Relaxed surfaces of YLu2N3 (Immm)

Miller indices refer to the conventional cell with roughly a = 3.4 Å, b = 4.8 Å, c = 10.2 Å. A slab's termination, or an adsorbate's site, needn't be the most stable one. Unless it was free, the lattice is the bulk crystal's, which may come from another functional.

A (103) slab (10 Lu, 15 N and 5 Y atoms), relaxed in r2SCAN:
30
Lattice="4.793 0 0 -2.3965 7.1854 0 0 0 24.9381" pbc="T T F"
Y 2.397 2.406 7.67
N 0 7.157 7.744
N 0 2.395 7.776
Lu 0 4.81 7.771
N 2.397 4.823 7.787
Lu 2.397 7.169 7.77
N 0 4.768 10.037
N 0 0.004 10.059
Y 2.397 0.019 10.083
Lu 0 2.404 10.064
N 2.397 2.431 10.08
Lu 2.397 4.78 10.073
N 0 2.371 12.441
Lu 0 0.011 12.48
N 2.397 0.038 12.497
Lu 2.397 2.398 12.458
Y 0 4.797 12.469
N 2.397 4.797 12.469
Lu 2.397 0.006 14.875
Y 0 2.39 14.855
N 2.397 2.405 14.879
N 0 4.827 14.901
Lu 2.397 4.815 14.865
N 2.397 7.163 14.858
N 2.397 0.014 17.162
N 0 2.437 17.194
Lu 2.397 2.426 17.168
Lu 0 4.785 17.167
N 2.397 4.771 17.151
Y 0 0.003 17.268

A (010) slab (10 Lu, 15 N and 5 Y atoms), relaxed in r2SCAN:
30
Lattice="3.386 0 0 0 10.1654 0 0 0 24.886" pbc="T T F"
Y 0 0 7.661
N 1.693 1.732 7.746
Lu 0 3.398 7.735
N 1.693 5.083 7.73
Lu 0 6.768 7.735
N 1.693 8.434 7.746
N 0 0 10.018
Lu 1.693 1.689 10.036
N 0 3.351 10.037
N 0 6.815 10.037
Lu 1.693 8.476 10.036
Y 1.693 5.083 10.063
Y 0 0 12.443
N 1.693 1.731 12.443
Lu 0 3.375 12.443
N 1.693 5.083 12.443
Lu 0 6.791 12.443
N 1.693 8.434 12.443
Lu 1.693 1.689 14.85
N 0 3.351 14.849
Y 1.693 5.083 14.823
N 0 6.815 14.849
Lu 1.693 8.476 14.85
N 0 0 14.868
N 1.693 1.732 17.14
N 1.693 8.434 17.14
Y 0 0 17.225
Lu 0 3.398 17.151
N 1.693 5.083 17.156
Lu 0 6.768 17.151
